Relaxed structures from a DFT study of these cases:
- TiCl4 adsorbed on a full inhibitor layer of acetylacetone (enol) (bound by Hacac → C5H7O2* + ½ H2; 2.5 per nm²) on bare Ru(0001)
- the reaction TiCl4 → TiCl3* + Cl* at a full inhibitor layer of acetylacetone (enol) (bound by Hacac → C5H7O2* + ½ H2; 2.5 per nm²) on bare Ru(0001)
- the reaction [C5H6O2]H* + TiCl4 → [C5H6O2]TiCl3* + HCl at a full inhibitor layer of acetylacetone (enol) (bound by Hacac → C5H7O2* + ½ H2; 2.5 per nm²) on bare Ru(0001)
- TiCl4 adsorbed on a full inhibitor layer of acetylacetone (enol) (bound by Hacac → C5H7O2* + ½ H2; 2.5 per nm²), less one molecule per cell, on bare Ru(0001)
- the reaction TiCl4 → TiCl3* + Cl* at a full inhibitor layer of acetylacetone (enol) (bound by Hacac → C5H7O2* + ½ H2; 2.5 per nm²), less one molecule per cell, on bare Ru(0001)

They can include metastable forms and reference structures, such as a clean host or a free molecule. Learned potentials proposed many of the starting structures, and made any amorphous part.

A slab (C20Cl4H28O8Ru100Ti), relaxed in r2SCAN+rVV10 with the first 50 atoms held:
161
Lattice="13.485 0 0 -6.7425 11.6784 0 0 0 27.5" pbc="T T F"
Ru 0 1.557 6
Ru 2.697 1.557 6
Ru 5.394 1.557 6
Ru 8.091 1.557 6
Ru 10.788 1.557 6
Ru -1.349 3.893 6
Ru 1.348 3.893 6
Ru 4.045 3.893 6
Ru 6.742 3.893 6
Ru 9.439 3.893 6
Ru -2.697 6.229 6
Ru 0 6.229 6
Ru 2.697 6.229 6
Ru 5.394 6.229 6
Ru 8.091 6.229 6
Ru -4.046 8.564 6
Ru -1.349 8.564 6
Ru 1.348 8.564 6
Ru 4.045 8.564 6
Ru 6.742 8.564 6
Ru -5.394 10.9 6
Ru -2.697 10.9 6
Ru 0 10.9 6
Ru 2.697 10.9 6
Ru 5.394 10.9 6
Ru 1.348 0.779 8.126
Ru 4.045 0.779 8.126
Ru 6.742 0.779 8.126
Ru 9.439 0.779 8.126
Ru 12.136 0.779 8.126
Ru 0 3.114 8.126
Ru 2.697 3.114 8.126
Ru 5.394 3.114 8.126
Ru 8.091 3.114 8.126
Ru 10.788 3.114 8.126
Ru -1.349 5.45 8.126
Ru 1.348 5.45 8.126
Ru 4.045 5.45 8.126
Ru 6.742 5.45 8.126
Ru 9.439 5.45 8.126
Ru -2.697 7.786 8.126
Ru 0 7.786 8.126
Ru 2.697 7.786 8.126
Ru 5.394 7.786 8.126
Ru 8.091 7.786 8.126
Ru -4.046 10.121 8.126
Ru -1.349 10.121 8.126
Ru 1.348 10.121 8.126
Ru 4.045 10.121 8.126
Ru 6.742 10.121 8.126
Ru 5.394 1.559 10.244
Ru 1.354 3.896 10.241
Ru 4.041 3.894 10.24
Ru 2.709 6.222 10.245
Ru 5.395 6.226 10.238
Ru 1.351 8.573 10.246
Ru 0.012 10.913 10.239
Ru 2.715 10.905 10.224
Ru 2.689 1.547 10.252
Ru 0 1.552 10.254
Ru 8.103 1.552 10.26
Ru 10.787 1.553 10.255
Ru -1.344 3.895 10.251
Ru 6.749 3.897 10.256
Ru 9.44 3.898 10.256
Ru -2.706 6.228 10.252
Ru 0.01 6.22 10.259
Ru 8.091 6.239 10.259
Ru -4.05 8.554 10.255
Ru -1.352 8.567 10.251
Ru 4.044 8.557 10.272
Ru 6.742 8.569 10.28
Ru -5.404 10.903 10.261
Ru -2.703 10.905 10.252
Ru 5.385 10.904 10.256
Ru 1.336 0.796 12.335
Ru 4.03 0.823 12.311
Ru 6.705 0.78 12.289
Ru 12.144 0.772 12.286
Ru -0.008 3.111 12.272
Ru 2.696 3.12 12.262
Ru 5.399 3.114 12.257
Ru 8.091 3.111 12.319
Ru 10.84 3.106 12.28
Ru -1.331 5.432 12.274
Ru 6.747 5.426 12.278
Ru -2.656 7.778 12.3
Ru -0.013 7.79 12.256
Ru 2.675 7.81 12.3
Ru 5.375 7.771 12.326
Ru -4.032 10.119 12.287
Ru -1.345 10.127 12.26
Ru 1.315 10.103 12.312
Ru 4.065 10.131 12.287
Ru 6.685 10.143 12.317
Ru 4.093 5.375 12.448
Ru 9.475 5.426 12.351
Ru 1.305 5.462 12.364
Ru 8.065 7.807 12.395
Ru 9.5 0.802 12.462
O 6.796 0.635 14.382
C 4.805 5.824 14.443
C 2.32 6.27 14.447
O 2.586 7.578 14.397
O -2.794 7.736 14.417
C 8.179 9.019 14.442
O -4.146 9.791 14.445
C 0.833 10.06 14.446
H 6.663 10.613 14.427
C 1.077 11.463 14.437
O 1.486 0.991 14.461
C 3.87 1.003 14.476
C 9.402 1.74 14.461
O 8.295 2.631 14.504
C 3.453 5.368 14.532
C 9.762 5.546 14.519
C 0.978 5.81 14.527
C -3.883 6.962 14.455
O 5.052 7.224 14.52
C 8.31 7.611 14.548
H -3.392 9.09 14.548
H -2.777 11.591 14.542
C 9.15 0.339 14.567
H 7.501 2 14.576
H 11.054 3.173 14.591
H 6.859 5.081 14.568
H 4.111 7.612 14.592
H -0.191 9.787 14.706
H 0.239 6.564 14.793
H 3.267 4.38 14.939
H -2.73 5.254 14.855
H 1.583 9.414 14.891
C 2.593 1.409 14.998
H 4.709 1.469 14.986
H 0.8 4.834 14.966
H 8.962 4.975 14.981
H 7.488 7.067 14.989
C 7.02 9.75 15.033
H 3.177 11.382 14.991
C 10.606 2.324 15.13
H 5.618 3.973 15.136
C 5.894 5.029 15.1
H 11.381 1.566 15.227
H 6.19 9.075 15.222
H 0.391 1.821 15.281
O 0.156 2.451 16.03
H 7.359 10.212 15.968
C 2.503 2.273 16.131
H 10.332 2.696 16.125
H 6.066 5.396 16.12
H 3.414 2.544 16.646
C 1.311 2.758 16.603
Cl -1.834 10.2 16.921
Cl -1.237 6.633 17.292
H 0.784 4.634 17.434
C 1.19 3.673 17.763
Cl -4.541 7.996 17.774
Ti -2.383 8.371 18.016
H 2.152 3.836 18.243
H 0.483 3.265 18.488
Cl -1.947 8.666 20.142

A slab (C20Cl4H28O8Ru100Ti), relaxed in r2SCAN+rVV10 with the first 50 atoms held:
161
Lattice="13.485 0 0 -6.7425 11.6784 0 0 0 27.5" pbc="T T F"
Ru 0 1.557 6
Ru 2.697 1.557 6
Ru 5.394 1.557 6
Ru 8.091 1.557 6
Ru 10.788 1.557 6
Ru -1.349 3.893 6
Ru 1.348 3.893 6
Ru 4.045 3.893 6
Ru 6.742 3.893 6
Ru 9.439 3.893 6
Ru -2.697 6.229 6
Ru 0 6.229 6
Ru 2.697 6.229 6
Ru 5.394 6.229 6
Ru 8.091 6.229 6
Ru -4.046 8.564 6
Ru -1.349 8.564 6
Ru 1.348 8.564 6
Ru 4.045 8.564 6
Ru 6.742 8.564 6
Ru -5.394 10.9 6
Ru -2.697 10.9 6
Ru 0 10.9 6
Ru 2.697 10.9 6
Ru 5.394 10.9 6
Ru 1.348 0.779 8.126
Ru 4.045 0.779 8.126
Ru 6.742 0.779 8.126
Ru 9.439 0.779 8.126
Ru 12.136 0.779 8.126
Ru 0 3.114 8.126
Ru 2.697 3.114 8.126
Ru 5.394 3.114 8.126
Ru 8.091 3.114 8.126
Ru 10.788 3.114 8.126
Ru -1.349 5.45 8.126
Ru 1.348 5.45 8.126
Ru 4.045 5.45 8.126
Ru 6.742 5.45 8.126
Ru 9.439 5.45 8.126
Ru -2.697 7.786 8.126
Ru 0 7.786 8.126
Ru 2.697 7.786 8.126
Ru 5.394 7.786 8.126
Ru 8.091 7.786 8.126
Ru -4.046 10.121 8.126
Ru -1.349 10.121 8.126
Ru 1.348 10.121 8.126
Ru 4.045 10.121 8.126
Ru 6.742 10.121 8.126
Ru -0.001 1.554 10.249
Ru 2.683 1.556 10.239
Ru 5.399 1.56 10.239
Ru 1.357 3.895 10.244
Ru 2.708 6.22 10.246
Ru 5.397 6.228 10.239
Ru 1.351 8.573 10.245
Ru -2.699 10.89 10.241
Ru 0.013 10.911 10.238
Ru 2.714 10.904 10.225
Ru 8.102 1.552 10.261
Ru 10.786 1.551 10.254
Ru -1.343 3.892 10.254
Ru 4.033 3.899 10.251
Ru 6.751 3.895 10.258
Ru 9.441 3.897 10.258
Ru -2.707 6.227 10.251
Ru 0.011 6.217 10.261
Ru 8.094 6.24 10.263
Ru -4.051 8.553 10.255
Ru -1.349 8.566 10.25
Ru 4.043 8.559 10.267
Ru 6.745 8.565 10.278
Ru -5.402 10.902 10.259
Ru 5.383 10.902 10.252
Ru 1.312 0.785 12.324
Ru 4.036 0.791 12.271
Ru 6.702 0.782 12.287
Ru 12.139 0.771 12.282
Ru 2.733 3.044 12.332
Ru -0.009 3.104 12.274
Ru 5.409 3.12 12.25
Ru 8.093 3.111 12.32
Ru 10.845 3.102 12.282
Ru -1.328 5.432 12.274
Ru 6.75 5.43 12.281
Ru -2.651 7.781 12.297
Ru -0.005 7.781 12.255
Ru 2.673 7.811 12.298
Ru 5.375 7.78 12.318
Ru -4.025 10.12 12.284
Ru -1.346 10.132 12.26
Ru 1.304 10.104 12.311
Ru 4.062 10.134 12.285
Ru 6.683 10.14 12.308
Ru 4.087 5.394 12.44
Ru 9.481 5.428 12.352
Ru 1.311 5.457 12.363
Ru 8.073 7.814 12.41
Ru 9.488 0.807 12.463
H 4.001 0.855 14.134
C 3.568 1.937 14.166
O 6.741 0.66 14.392
O 1.426 0.963 14.442
C 4.847 5.9 14.419
O 2.581 7.598 14.398
O -2.757 7.747 14.409
C 8.213 9.04 14.445
O -4.118 9.82 14.438
C 0.758 10.075 14.432
H 6.653 10.596 14.401
C 1.014 11.478 14.432
C 9.361 1.738 14.467
O 8.265 2.642 14.5
H 6.928 5.205 14.461
C 3.512 5.416 14.536
C 9.789 5.561 14.518
C 1.031 5.773 14.543
C 2.354 6.284 14.455
C -3.847 6.981 14.463
O 5.061 7.303 14.495
H -3.36 9.135 14.543
C 9.095 0.34 14.562
H 7.463 2.027 14.59
H 10.995 3.174 14.619
C 8.35 7.634 14.57
H 4.113 7.671 14.578
H 4.318 2.499 14.727
H -0.271 9.815 14.695
H -2.701 5.262 14.841
H 0.266 6.496 14.822
C 2.323 1.791 14.891
H 3.353 4.428 14.943
H 1.499 9.426 14.889
H 0.913 4.788 14.988
H 8.994 4.991 14.992
C 5.979 5.135 15.027
H 7.529 7.096 15.02
C 7.047 9.765 15.031
H 3.109 11.375 14.997
C 10.56 2.313 15.149
H 5.739 4.076 15.093
H 11.34 1.561 15.239
H 6.235 9.079 15.249
H 0.291 1.111 15.541
H 7.382 10.268 15.945
H 6.192 5.508 16.037
C 2.082 2.464 16.124
H 10.275 2.662 16.149
O -0.043 1.488 16.411
H 2.864 3.076 16.551
Cl -2.296 10.977 16.656
C 0.925 2.288 16.836
Cl 5.73 2.597 17.392
Cl 1.135 11.41 17.762
Ti 5.808 0.454 17.937
H -0.267 3.549 18.047
C 0.641 2.947 18.133
H 1.466 3.581 18.447
H 0.451 2.19 18.898
Cl 5.144 0.249 20.015

A slab (C20H28O8Ru100), relaxed in r2SCAN+rVV10 with the first 50 atoms held:
156
Lattice="13.485 0 0 -6.7425 11.6784 0 0 0 27.5" pbc="T T F"
Ru 0 1.557 6
Ru 2.697 1.557 6
Ru 5.394 1.557 6
Ru 8.091 1.557 6
Ru 10.788 1.557 6
Ru -1.349 3.893 6
Ru 1.348 3.893 6
Ru 4.045 3.893 6
Ru 6.742 3.893 6
Ru 9.439 3.893 6
Ru -2.697 6.229 6
Ru 0 6.229 6
Ru 2.697 6.229 6
Ru 5.394 6.229 6
Ru 8.091 6.229 6
Ru -4.046 8.564 6
Ru -1.349 8.564 6
Ru 1.348 8.564 6
Ru 4.045 8.564 6
Ru 6.742 8.564 6
Ru -5.394 10.9 6
Ru -2.697 10.9 6
Ru 0 10.9 6
Ru 2.697 10.9 6
Ru 5.394 10.9 6
Ru 1.348 0.779 8.126
Ru 4.045 0.779 8.126
Ru 6.742 0.779 8.126
Ru 9.439 0.779 8.126
Ru 12.136 0.779 8.126
Ru 0 3.114 8.126
Ru 2.697 3.114 8.126
Ru 5.394 3.114 8.126
Ru 8.091 3.114 8.126
Ru 10.788 3.114 8.126
Ru -1.349 5.45 8.126
Ru 1.348 5.45 8.126
Ru 4.045 5.45 8.126
Ru 6.742 5.45 8.126
Ru 9.439 5.45 8.126
Ru -2.697 7.786 8.126
Ru 0 7.786 8.126
Ru 2.697 7.786 8.126
Ru 5.394 7.786 8.126
Ru 8.091 7.786 8.126
Ru -4.046 10.121 8.126
Ru -1.349 10.121 8.126
Ru 1.348 10.121 8.126
Ru 4.045 10.121 8.126
Ru 6.742 10.121 8.126
Ru -0.001 1.554 10.249
Ru 2.682 1.556 10.239
Ru 5.398 1.561 10.238
Ru 1.358 3.895 10.246
Ru 2.709 6.22 10.248
Ru 5.397 6.228 10.239
Ru -1.348 8.565 10.25
Ru 1.352 8.573 10.247
Ru -2.7 10.89 10.242
Ru 0.014 10.911 10.237
Ru 2.714 10.904 10.226
Ru 10.785 1.55 10.254
Ru 8.103 1.551 10.261
Ru -1.343 3.892 10.253
Ru 4.033 3.899 10.251
Ru 6.75 3.896 10.256
Ru 9.441 3.897 10.257
Ru -2.707 6.227 10.251
Ru 0.011 6.216 10.26
Ru 8.094 6.241 10.262
Ru -4.051 8.554 10.257
Ru 4.044 8.558 10.269
Ru 6.745 8.563 10.278
Ru -5.401 10.901 10.259
Ru 5.382 10.902 10.252
Ru 5.413 3.122 12.249
Ru 1.309 0.782 12.323
Ru 4.037 0.791 12.273
Ru 6.7 0.783 12.283
Ru 12.139 0.771 12.282
Ru 2.727 3.046 12.334
Ru -0.01 3.104 12.274
Ru 8.091 3.113 12.32
Ru 10.845 3.102 12.279
Ru -1.328 5.43 12.272
Ru 6.751 5.429 12.279
Ru -2.649 7.778 12.297
Ru -0.006 7.78 12.253
Ru 2.676 7.813 12.299
Ru 5.376 7.778 12.321
Ru -4.023 10.12 12.289
Ru -1.346 10.132 12.258
Ru 1.303 10.104 12.315
Ru 4.064 10.135 12.286
Ru 6.683 10.139 12.306
Ru 9.481 5.425 12.352
Ru 1.31 5.459 12.364
Ru 8.074 7.817 12.415
Ru 9.489 0.808 12.476
Ru 4.095 5.39 12.451
H 3.993 0.844 14.135
C 3.564 1.927 14.175
O 6.729 0.664 14.393
O 1.424 0.952 14.448
C 4.835 5.883 14.433
O 2.582 7.607 14.407
O -2.754 7.733 14.416
C 8.222 9.034 14.445
C 0.732 10.076 14.441
H 6.668 10.593 14.411
C 0.998 11.476 14.445
C 9.355 1.731 14.462
O 8.257 2.636 14.503
H 6.896 5.144 14.533
C 3.491 5.415 14.532
C 9.787 5.549 14.519
C 1.014 5.796 14.543
C 2.341 6.295 14.456
C -3.847 6.968 14.465
O 5.061 7.286 14.51
H -3.351 9.11 14.54
O -4.102 9.81 14.457
C 9.081 0.331 14.57
H 7.455 2.012 14.569
H 10.988 3.164 14.63
C 8.353 7.625 14.569
H 4.114 7.661 14.583
H 4.311 2.499 14.729
H -0.304 9.821 14.685
H -2.704 5.245 14.84
H 0.252 6.525 14.813
C 2.312 1.799 14.881
H 3.314 4.426 14.927
H 1.465 9.412 14.89
H 0.884 4.812 14.985
H 8.988 4.979 14.986
H 7.527 7.087 15.011
C 7.055 9.756 15.033
H 3.095 11.363 15.002
C 5.944 5.115 15.091
H 11.33 1.549 15.237
C 10.551 2.301 15.153
H 5.68 4.061 15.185
H 6.24 9.067 15.235
H 0.281 1.113 15.523
H 7.382 10.244 15.958
C 2.043 2.506 16.094
H 6.142 5.524 16.09
H 10.267 2.644 16.156
O -0.072 1.506 16.381
H 2.799 3.158 16.506
C 0.876 2.341 16.788
H -0.357 3.649 17.91
C 0.55 3.054 18.049
H 1.362 3.709 18.356
H 0.341 2.333 18.842

A slab (C20Cl4H28O8Ru100Ti, net moment 0.4 μB), relaxed in r2SCAN+rVV10 with the first 50 atoms held:
161
Lattice="13.485 0 0 -6.7425 11.6784 0 0 0 27.5" pbc="T T F"
Ru 0 1.557 6
Ru 2.697 1.557 6
Ru 5.394 1.557 6
Ru 8.091 1.557 6
Ru 10.788 1.557 6
Ru -1.349 3.893 6
Ru 1.348 3.893 6
Ru 4.045 3.893 6
Ru 6.742 3.893 6
Ru 9.439 3.893 6
Ru -2.697 6.229 6
Ru 0 6.229 6
Ru 2.697 6.229 6
Ru 5.394 6.229 6
Ru 8.091 6.229 6
Ru -4.046 8.564 6
Ru -1.349 8.564 6
Ru 1.348 8.564 6
Ru 4.045 8.564 6
Ru 6.742 8.564 6
Ru -5.394 10.9 6
Ru -2.697 10.9 6
Ru 0 10.9 6
Ru 2.697 10.9 6
Ru 5.394 10.9 6
Ru 1.348 0.779 8.126
Ru 4.045 0.779 8.126
Ru 6.742 0.779 8.126
Ru 9.439 0.779 8.126
Ru 12.136 0.779 8.126
Ru 0 3.114 8.126
Ru 2.697 3.114 8.126
Ru 5.394 3.114 8.126
Ru 8.091 3.114 8.126
Ru 10.788 3.114 8.126
Ru -1.349 5.45 8.126
Ru 1.348 5.45 8.126
Ru 4.045 5.45 8.126
Ru 6.742 5.45 8.126
Ru 9.439 5.45 8.126
Ru -2.697 7.786 8.126
Ru 0 7.786 8.126
Ru 2.697 7.786 8.126
Ru 5.394 7.786 8.126
Ru 8.091 7.786 8.126
Ru -4.046 10.121 8.126
Ru -1.349 10.121 8.126
Ru 1.348 10.121 8.126
Ru 4.045 10.121 8.126
Ru 6.742 10.121 8.126
Ru 0 1.554 10.25
Ru 2.683 1.556 10.239
Ru 5.399 1.561 10.239
Ru 1.357 3.895 10.244
Ru 2.708 6.22 10.246
Ru 5.397 6.228 10.239
Ru 1.351 8.572 10.245
Ru -2.699 10.889 10.242
Ru 0.013 10.911 10.238
Ru 2.714 10.904 10.225
Ru 8.102 1.552 10.261
Ru 10.786 1.551 10.254
Ru -1.343 3.892 10.255
Ru 4.033 3.899 10.251
Ru 6.751 3.895 10.258
Ru 9.442 3.897 10.258
Ru -2.707 6.227 10.251
Ru 0.011 6.217 10.261
Ru 8.094 6.24 10.263
Ru -4.051 8.553 10.255
Ru -1.348 8.565 10.251
Ru 4.043 8.559 10.267
Ru 6.745 8.565 10.277
Ru -5.402 10.902 10.259
Ru 5.383 10.902 10.252
Ru 1.312 0.784 12.325
Ru 4.036 0.791 12.271
Ru 6.702 0.782 12.286
Ru 12.139 0.771 12.282
Ru 2.733 3.044 12.331
Ru -0.009 3.105 12.274
Ru 5.409 3.119 12.25
Ru 8.093 3.11 12.32
Ru 10.845 3.102 12.282
Ru -1.329 5.431 12.274
Ru 6.75 5.43 12.282
Ru -2.652 7.78 12.297
Ru -0.005 7.78 12.255
Ru 2.673 7.81 12.298
Ru 5.375 7.781 12.318
Ru -4.026 10.12 12.284
Ru -1.345 10.132 12.261
Ru 1.305 10.104 12.311
Ru 4.062 10.134 12.285
Ru 6.684 10.139 12.309
Ru 4.086 5.395 12.439
Ru 9.481 5.427 12.352
Ru 1.311 5.456 12.362
Ru 8.073 7.813 12.409
Ru 9.488 0.805 12.463
H 4.001 0.856 14.137
C 3.569 1.938 14.166
O 6.736 0.664 14.388
O 1.427 0.963 14.441
C 4.848 5.903 14.419
O 2.582 7.6 14.398
O -2.756 7.749 14.408
C 8.214 9.041 14.446
O -4.118 9.822 14.435
C 0.748 10.078 14.429
H 6.655 10.598 14.401
C 1.007 11.48 14.431
C 9.357 1.736 14.469
O 8.264 2.642 14.498
H 6.93 5.208 14.454
C 3.514 5.418 14.536
C 9.79 5.563 14.518
C 1.033 5.773 14.543
C 2.356 6.285 14.455
C -3.845 6.983 14.463
O 5.062 7.306 14.494
H -3.358 9.139 14.545
C 9.089 0.339 14.562
H 7.46 2.031 14.593
H 10.991 3.172 14.624
C 8.351 7.636 14.569
H 4.114 7.674 14.578
H 4.319 2.497 14.73
H -0.284 9.822 14.69
H -2.699 5.264 14.84
H 0.268 6.496 14.822
C 2.323 1.791 14.892
H 3.356 4.431 14.945
H 1.485 9.427 14.889
H 0.916 4.79 14.99
H 8.995 4.993 14.992
C 5.982 5.138 15.022
H 7.531 7.098 15.02
C 7.048 9.767 15.03
H 3.1 11.373 15.001
H 5.742 4.079 15.09
H 11.336 1.557 15.242
C 10.556 2.309 15.152
H 6.236 9.081 15.249
H 0.291 1.113 15.541
H 7.384 10.27 15.944
H 6.199 5.511 16.032
C 2.084 2.462 16.125
H 10.271 2.657 16.153
O -0.043 1.49 16.41
H 2.868 3.071 16.552
Cl -2.304 10.972 16.665
C 0.927 2.287 16.837
Cl 5.738 2.618 17.374
Cl 1.159 11.469 17.762
Ti 5.807 0.469 17.941
C 0.646 2.943 18.136
H -0.263 3.545 18.054
H 1.471 3.577 18.449
H 0.459 2.186 18.901
Cl 5.1 0.249 20.011

A slab (C20Cl4H28O8Ru100Ti), relaxed in r2SCAN+rVV10 with the first 50 atoms held:
161
Lattice="13.485 0 0 -6.7425 11.6784 0 0 0 27.5" pbc="T T F"
Ru 0 1.557 6
Ru 2.697 1.557 6
Ru 5.394 1.557 6
Ru 8.091 1.557 6
Ru 10.788 1.557 6
Ru -1.349 3.893 6
Ru 1.348 3.893 6
Ru 4.045 3.893 6
Ru 6.742 3.893 6
Ru 9.439 3.893 6
Ru -2.697 6.229 6
Ru 0 6.229 6
Ru 2.697 6.229 6
Ru 5.394 6.229 6
Ru 8.091 6.229 6
Ru -4.046 8.564 6
Ru -1.349 8.564 6
Ru 1.348 8.564 6
Ru 4.045 8.564 6
Ru 6.742 8.564 6
Ru -5.394 10.9 6
Ru -2.697 10.9 6
Ru 0 10.9 6
Ru 2.697 10.9 6
Ru 5.394 10.9 6
Ru 1.348 0.779 8.126
Ru 4.045 0.779 8.126
Ru 6.742 0.779 8.126
Ru 9.439 0.779 8.126
Ru 12.136 0.779 8.126
Ru 0 3.114 8.126
Ru 2.697 3.114 8.126
Ru 5.394 3.114 8.126
Ru 8.091 3.114 8.126
Ru 10.788 3.114 8.126
Ru -1.349 5.45 8.126
Ru 1.348 5.45 8.126
Ru 4.045 5.45 8.126
Ru 6.742 5.45 8.126
Ru 9.439 5.45 8.126
Ru -2.697 7.786 8.126
Ru 0 7.786 8.126
Ru 2.697 7.786 8.126
Ru 5.394 7.786 8.126
Ru 8.091 7.786 8.126
Ru -4.046 10.121 8.126
Ru -1.349 10.121 8.126
Ru 1.348 10.121 8.126
Ru 4.045 10.121 8.126
Ru 6.742 10.121 8.126
Ru 10.78 1.548 10.22
Ru 2.678 1.558 10.238
Ru 5.4 1.559 10.223
Ru -1.355 3.906 10.244
Ru 0.012 6.214 10.247
Ru 8.106 6.209 10.218
Ru -4.042 8.565 10.225
Ru -1.343 8.58 10.241
Ru 6.735 8.582 10.232
Ru -2.685 10.885 10.248
Ru 2.701 10.894 10.243
Ru 5.391 10.893 10.248
Ru -0.01 1.539 10.251
Ru 8.097 1.563 10.272
Ru 1.352 3.893 10.255
Ru 4.039 3.9 10.26
Ru 6.756 3.894 10.264
Ru 9.443 3.907 10.282
Ru -2.712 6.204 10.261
Ru 2.714 6.221 10.258
Ru 5.398 6.22 10.266
Ru 1.36 8.564 10.26
Ru 4.037 8.558 10.272
Ru -5.41 10.906 10.254
Ru 0.011 10.89 10.253
Ru 4.032 0.8 12.228
Ru 8.062 7.796 12.232
Ru 1.327 0.803 12.339
Ru 6.706 0.785 12.285
Ru 9.437 0.759 12.284
Ru 12.126 0.769 12.275
Ru 0.009 3.104 12.271
Ru 2.747 3.052 12.311
Ru 5.412 3.123 12.26
Ru 10.843 3.098 12.346
Ru 1.349 5.398 12.334
Ru 6.751 5.443 12.276
Ru -1.356 5.478 12.32
Ru 2.688 7.747 12.333
Ru -2.684 7.79 12.268
Ru -0.016 7.767 12.254
Ru 5.417 7.799 12.277
Ru -4.067 10.12 12.288
Ru 4.081 10.091 12.306
Ru 8.069 3.111 12.369
Ru 4.094 5.43 12.382
Ru -1.385 10.137 12.357
Ru 1.382 10.08 12.399
Ru 6.773 10.099 12.37
Ru 9.416 5.489 12.527
H 4.003 0.91 14.077
C 3.624 1.995 14.133
Cl -1.33 7.065 14.18
Cl 11.904 2.157 14.336
C 7.535 8.198 14.282
O 9.108 0.431 14.406
O 6.63 0.553 14.381
Ti 10.092 4.103 14.434
C 2.504 6.03 14.403
O 2.509 7.374 14.431
C 7.553 9.682 14.355
H 4.303 9.799 14.384
O -4.546 10.121 14.374
C 2.269 10.717 14.425
H 8.142 0.751 14.514
O 1.437 1.149 14.478
C 1.292 5.29 14.492
H 7.565 5.642 14.482
C 8.619 5.964 14.529
H 6.566 7.762 14.53
C 0.988 10.121 14.544
C -0.231 10.905 14.453
C -1.508 10.3 14.559
H 4.437 2.497 14.669
C 3.782 5.367 14.669
H 3.736 4.305 14.845
C 8.668 7.422 14.768
C 2.414 1.857 14.933
Cl 8.062 3.035 14.891
H 1.391 4.278 14.867
H 0.447 5.822 14.903
H 0.929 9.117 14.947
H -4.059 9.354 14.874
H -2.309 10.944 14.9
H -1.541 9.306 14.986
H 3.811 7.61 15.052
C 3.491 10.143 15.066
H 6.315 11.231 15.264
C 4.728 6.044 15.436
O -3.853 7.97 15.363
H 9.032 5.508 15.458
C 6.783 10.282 15.515
O 4.68 7.345 15.566
H 3.225 9.295 15.69
H 3.941 10.922 15.681
H 0.4 1.209 15.826
H 6.002 9.592 15.832
H 5.993 4.378 15.885
C 2.332 2.46 16.222
C 5.715 5.348 16.293
Cl -2.244 4.641 16.357
H -6.023 10.431 16.362
H 6.604 5.959 16.451
H 3.173 3.041 16.573
O 0.213 1.574 16.73
C 1.246 2.327 17.05
H 5.252 5.193 17.274
H 0.25 3.685 18.308
C 1.108 3.009 18.358
H 2.001 3.573 18.612
H 0.896 2.278 19.141
